Relaxed structures from a DFT study of a proton bound to O at the 180° domain wall on (010) in polar orthorhombic (Pca21) Hf0.5Zr0.5O2

They can include metastable forms and reference structures, such as a clean host or a free molecule. Learned potentials proposed many of the starting structures, and made any amorphous part.

The defect with the wall at one place (HHf36O144Zr36, charge +1), relaxed in r2SCAN+rVV10:
217
Lattice="5.0629 5.2509 0 -5.0629 5.2509 0 -0.0001 0.0004 45.5355" pbc="T T T"
O -1.3 4.095 0.014
O 3.763 4.095 0.014
O -3.844 6.319 0.021
O 1.219 6.318 0.021
Hf 0.007 2.55 1.215
Zr -2.488 5.338 1.239
Zr 2.576 5.338 1.239
Hf 0.007 7.801 1.215
O 1.729 1.943 2.244
O 1.729 7.194 2.244
O -0.797 6.051 2.281
O 4.266 6.051 2.281
O -0.88 3.457 2.802
O -0.88 8.709 2.802
O -3.412 4.534 2.852
O 1.651 4.535 2.852
Zr -2.598 2.788 3.888
Zr 2.465 2.788 3.887
Hf -0.069 5.121 3.904
Hf -0.069 10.372 3.904
O -1.314 1.442 4.904
O -3.86 6.469 4.901
O 1.203 6.469 4.901
O -1.314 6.693 4.904
O 1.208 3.85 5.263
O -1.306 4.059 5.261
O 3.757 4.059 5.261
O 1.208 9.101 5.263
Hf -0.057 2.48 6.248
Hf -0.057 7.731 6.248
Zr -2.588 5.423 6.255
Zr 2.475 5.423 6.255
O 1.759 1.963 7.24
O 1.759 7.214 7.24
O -0.761 5.987 7.266
O 4.302 5.987 7.266
O -0.764 3.357 7.947
O -0.764 8.608 7.946
O -3.305 4.591 7.974
O 1.758 4.591 7.974
Zr -2.601 2.801 8.934
Zr 2.462 2.801 8.934
Hf -0.07 5.095 8.941
Hf -0.07 10.346 8.941
O 1.185 1.236 9.928
O -1.332 1.41 9.931
O 1.185 6.487 9.928
O -1.332 6.661 9.931
O 1.196 3.859 10.325
O -1.319 4.038 10.324
O 3.744 4.038 10.324
O 1.196 9.11 10.325
Hf -0.074 2.468 11.275
Zr -2.604 5.423 11.281
Zr 2.458 5.423 11.281
Hf -0.074 7.719 11.276
O 1.752 1.959 12.274
O -0.767 5.979 12.302
O 4.296 5.979 12.301
O 1.754 7.21 12.274
O -0.755 3.342 12.994
O -3.297 4.592 13.02
O 1.766 4.592 13.021
O -0.756 8.594 12.994
Zr -2.601 2.796 13.963
Zr 2.46 2.797 13.963
Hf -0.071 5.088 13.972
Hf -0.07 10.34 13.97
O 1.18 1.231 14.97
O -1.338 1.403 14.974
O 1.179 6.482 14.968
O -1.338 6.656 14.972
O 1.199 3.851 15.369
O -1.318 4.036 15.364
O 3.746 4.034 15.362
O 1.197 9.101 15.364
Hf -0.077 2.463 16.312
Zr -2.61 5.416 16.31
Zr 2.46 5.413 16.311
Hf -0.082 7.72 16.302
O 1.738 1.946 17.329
O 1.726 7.19 17.315
O -0.786 5.992 17.358
O 4.281 5.983 17.355
O -0.756 3.351 18.021
O -3.303 4.589 18.047
O -0.754 8.598 18.031
O 1.77 4.584 18.063
Zr -2.605 2.786 18.969
Zr 2.491 2.781 18.992
Hf -0.039 5.106 18.992
Hf -0.056 10.345 19.02
O -1.344 1.423 20.004
O 1.191 6.457 20.042
O -3.878 6.455 20.071
O -1.32 6.685 20.052
O 1.236 3.804 20.433
O -1.293 4.051 20.363
O 3.767 4.064 20.419
O 1.228 9.067 20.378
Hf -0.16 2.496 21.319
Zr -2.562 5.354 21.356
Zr 2.472 5.435 21.396
Hf -0.048 7.745 21.397
H 2.131 2.792 21.855
O -0.795 0.826 22.449
O 1.787 2.038 22.369
O 1.716 7.197 22.428
O -0.832 6.055 22.475
O -0.782 3.418 22.994
O -3.338 4.659 23.036
O 1.779 4.57 23.065
O -0.782 8.644 23.055
Zr -2.488 2.743 24.087
Hf 0.036 5.169 24.071
Hf -0.017 10.425 24.095
Zr 2.616 2.739 24.238
O -1.245 1.504 25.241
O -3.783 6.417 25.211
O 1.187 3.713 25.319
O -1.321 4.211 25.29
O 3.719 4.205 25.338
O 1.262 6.409 25.262
O -1.246 6.749 25.342
O 1.191 8.972 25.274
Hf -0.125 2.704 26.549
Zr -2.653 5.194 26.552
Zr 2.356 5.199 26.595
Hf -0.065 7.977 26.57
O -1.814 3.349 27.538
O 0.718 4.43 27.609
O -1.78 8.6 27.568
O 0.742 9.695 27.587
O 0.874 1.757 28.032
O 0.891 6.987 28.043
O -1.673 6.008 28.12
O 3.415 6.033 28.094
Hf -0.003 0.13 29.222
Hf -0.013 5.38 29.239
Zr -2.539 7.722 29.206
Zr 2.531 7.725 29.216
O 1.215 3.795 30.201
O -1.302 4.047 30.194
O 3.764 4.055 30.195
O 1.215 9.045 30.192
O -1.274 1.408 30.541
O -3.825 6.44 30.534
O 1.242 6.446 30.538
O -1.276 6.66 30.549
Hf -0.029 2.77 31.581
Zr -2.567 5.079 31.588
Zr 2.499 5.077 31.587
Hf -0.031 8.025 31.58
O -1.849 3.282 32.532
O -1.848 8.535 32.535
O 0.671 4.518 32.559
O 0.673 9.769 32.559
O 0.699 1.875 33.229
O 0.696 7.128 33.23
O -1.825 5.918 33.258
O 3.24 5.92 33.256
Hf -0.014 0.146 34.273
Hf -0.014 5.397 34.272
Zr -2.545 7.698 34.266
Zr 2.517 7.698 34.265
O 1.228 3.826 35.223
O -1.287 4.013 35.222
O 3.776 4.013 35.223
O 1.228 9.077 35.223
O -1.273 1.383 35.613
O -3.819 6.455 35.612
O 1.244 6.455 35.611
O -1.272 6.634 35.613
Hf -0.02 2.771 36.608
Zr -2.552 5.067 36.616
Zr 2.511 5.067 36.616
Hf -0.019 8.022 36.609
O -1.846 3.276 37.573
O 0.676 4.51 37.6
O -1.846 8.527 37.573
O 0.677 9.761 37.6
O 0.676 1.879 38.279
O -1.844 5.906 38.304
O 3.219 5.906 38.304
O 0.676 7.129 38.278
Hf -0.029 0.136 39.301
Hf -0.029 5.386 39.302
Zr -2.562 7.696 39.295
Zr 2.501 7.696 39.295
O 1.218 3.808 40.284
O -1.297 4.018 40.283
O 3.766 4.018 40.283
O 1.218 9.059 40.285
O -1.288 1.398 40.645
O -3.834 6.426 40.642
O 1.228 6.426 40.642
O -1.288 6.649 40.645
Hf -0.018 2.746 41.646
Hf -0.018 7.997 41.646
Zr -2.552 5.079 41.663
Zr 2.511 5.079 41.662
O -1.742 3.33 42.692
O 0.788 4.413 42.741
O -1.742 8.581 42.692
O 0.788 9.664 42.741
O 0.713 1.817 43.267
O -1.813 5.923 43.304
O 3.25 5.923 43.303
O 0.713 7.068 43.267
Zr 2.405 2.528 44.313
Hf -0.09 5.317 44.336
Hf 4.973 5.317 44.335
Zr 2.405 7.779 44.312
O -1.299 1.548 45.526
O 1.211 3.771 45.529
O -1.299 6.799 45.526
O 1.211 9.022 45.53

The defect with the wall at one place (HHf36O144Zr36, charge +1), relaxed in r2SCAN+rVV10:
217
Lattice="5.0629 5.2509 0 -5.0629 5.2509 0 -0.0001 0.0004 45.5355" pbc="T T T"
O -1.303 4.095 0.019
O 3.759 4.094 0.018
O -3.852 6.318 0.022
O 1.211 6.317 0.022
Hf 0 2.551 1.214
Zr -2.493 5.339 1.238
Zr 2.571 5.339 1.238
Hf 0 7.802 1.214
O 1.724 1.947 2.243
O 1.725 7.198 2.243
O -0.802 6.053 2.282
O 4.261 6.053 2.282
O -0.88 3.459 2.804
O -0.881 8.71 2.803
O -3.413 4.538 2.853
O 1.651 4.538 2.854
Zr -2.6 2.79 3.887
Zr 2.463 2.79 3.886
Hf -0.071 5.123 3.904
Hf -0.071 10.374 3.904
O -1.316 1.444 4.904
O -3.862 6.471 4.901
O 1.201 6.471 4.901
O -1.316 6.695 4.904
O 1.208 3.853 5.264
O -1.307 4.061 5.262
O 3.756 4.061 5.262
O 1.208 9.104 5.263
Hf -0.058 2.483 6.248
Hf -0.058 7.733 6.248
Zr -2.588 5.425 6.254
Zr 2.475 5.425 6.254
O 1.76 1.966 7.241
O 1.76 7.217 7.24
O -0.76 5.99 7.267
O 4.303 5.989 7.267
O -0.763 3.36 7.947
O -0.762 8.611 7.947
O -3.303 4.594 7.975
O 1.76 4.594 7.975
Zr -2.598 2.804 8.934
Zr 2.465 2.804 8.934
Hf -0.068 5.098 8.941
Hf -0.068 10.349 8.941
O 1.187 1.239 9.929
O -1.329 1.413 9.931
O 1.187 6.49 9.93
O -1.329 6.663 9.932
O 1.2 3.862 10.326
O -1.316 4.04 10.325
O 3.747 4.04 10.325
O 1.2 9.113 10.326
Hf -0.07 2.471 11.275
Zr -2.6 5.426 11.281
Zr 2.462 5.426 11.281
Hf -0.07 7.722 11.275
O 1.759 1.963 12.274
O -0.761 5.982 12.303
O 4.302 5.983 12.301
O 1.76 7.215 12.274
O -0.748 3.346 12.996
O -3.29 4.597 13.021
O 1.773 4.597 13.023
O -0.749 8.598 12.995
Zr -2.594 2.801 13.963
Zr 2.466 2.802 13.962
Hf -0.063 5.093 13.973
Hf -0.062 10.344 13.97
O 1.187 1.238 14.968
O -1.331 1.407 14.973
O 1.186 6.488 14.968
O -1.33 6.66 14.972
O 1.207 3.858 15.371
O -1.31 4.039 15.366
O 3.754 4.038 15.364
O 1.206 9.109 15.366
Hf -0.068 2.468 16.311
Zr -2.599 5.423 16.308
Zr 2.47 5.421 16.31
Hf -0.072 7.725 16.302
O 1.756 1.958 17.322
O 1.747 7.204 17.308
O -0.766 5.993 17.352
O 4.3 5.985 17.35
O -0.739 3.355 18.027
O -0.739 8.604 18.036
O -3.287 4.601 18.052
O 1.783 4.595 18.068
Zr -2.596 2.797 18.969
Zr 2.496 2.795 18.988
Hf -0.032 5.11 18.995
Hf -0.048 10.351 19.024
O -1.329 1.422 19.992
O 1.206 6.479 20.019
O -1.311 6.683 20.032
O -3.862 6.479 20.06
O 1.242 3.829 20.446
O -1.288 4.043 20.372
O 3.771 4.054 20.426
O 1.235 9.097 20.385
Hf -0.141 2.493 21.326
Zr -2.543 5.37 21.341
Zr 2.49 5.461 21.387
Hf -0.025 7.739 21.388
H 2.2 2.788 21.78
O 1.866 2.064 22.338
O -0.706 0.778 22.383
O -0.721 6.001 22.385
O 1.815 7.253 22.361
O -0.731 3.398 23.039
O 1.82 4.594 23.104
O -3.277 4.667 23.071
O -0.731 8.64 23.078
Zr -2.545 2.837 24.091
Hf -0.011 5.144 24.081
Hf -0.024 10.396 24.086
Zr 2.548 2.873 24.234
O -3.799 6.537 25.031
O -1.262 1.473 25.07
O 1.259 6.515 25.066
O -1.245 6.726 25.097
O -1.28 4.106 25.412
O 1.233 9.144 25.423
O 1.232 3.909 25.477
O 3.782 4.106 25.456
Hf -0.044 2.531 26.459
Zr -2.558 5.444 26.474
Zr 2.493 5.468 26.492
Hf -0.01 7.782 26.474
O 1.718 1.966 27.448
O -0.81 0.844 27.512
O -0.811 6.09 27.519
O 1.721 7.218 27.474
O -0.789 3.453 28.06
O -3.323 4.61 28.095
O 1.752 4.617 28.118
O -0.78 8.696 28.07
Zr 2.571 2.744 29.134
Zr -2.486 2.75 29.15
Hf 0.003 5.199 29.16
Hf 0.001 10.446 29.156
O -1.256 1.5 30.293
O 1.182 3.709 30.322
O -3.81 6.413 30.32
O 1.252 6.418 30.331
O -1.259 6.752 30.295
O 1.184 8.966 30.322
O -1.331 4.203 30.361
O 3.731 4.201 30.361
Hf -0.099 2.699 31.578
Zr -2.685 5.174 31.609
Zr 2.38 5.167 31.609
Hf -0.1 7.95 31.575
O -1.813 3.314 32.583
O 0.717 4.424 32.631
O -1.813 8.564 32.585
O 0.716 9.675 32.63
O 0.841 1.747 33.098
O 0.835 7.002 33.102
O -1.694 5.987 33.158
O 3.369 5.988 33.156
Zr -2.552 7.707 34.242
Zr 2.509 7.708 34.24
Hf -0.021 0.115 34.262
Hf -0.021 5.367 34.263
O 1.206 3.784 35.238
O -1.31 4.032 35.234
O 3.753 4.032 35.235
O 1.206 9.035 35.238
O -1.293 1.393 35.584
O -3.84 6.427 35.581
O 1.223 6.427 35.583
O -1.293 6.644 35.586
Hf -0.042 2.754 36.609
Zr -2.575 5.064 36.617
Zr 2.487 5.065 36.617
Hf -0.041 8.005 36.61
O -1.851 3.275 37.581
O 0.671 4.493 37.607
O -1.85 8.526 37.581
O 0.671 9.744 37.608
O 0.681 1.86 38.266
O -1.84 5.906 38.293
O 3.223 5.906 38.293
O 0.681 7.111 38.266
Hf -0.039 0.126 39.299
Hf -0.038 5.376 39.299
Zr -2.571 7.69 39.292
Zr 2.492 7.69 39.293
O 1.208 3.799 40.286
O -1.307 4.014 40.285
O 3.756 4.014 40.285
O 1.208 9.049 40.287
O -1.299 1.394 40.642
O -3.845 6.417 40.639
O 1.218 6.417 40.639
O -1.299 6.645 40.642
Hf -0.028 2.739 41.645
Hf -0.028 7.99 41.645
Zr -2.562 5.075 41.663
Zr 2.501 5.074 41.663
O -1.747 3.326 42.694
O 0.784 4.405 42.744
O -1.747 8.578 42.694
O 0.784 9.655 42.745
O 0.708 1.81 43.264
O -1.818 5.919 43.302
O 3.245 5.919 43.302
O 0.708 7.06 43.264
Zr 2.397 2.526 44.311
Hf -0.096 5.313 44.335
Hf 4.967 5.313 44.335
Zr 2.396 7.777 44.311
O -1.306 1.547 45.524
O 1.206 3.77 45.528
O -1.305 6.798 45.524
O 1.206 9.021 45.529
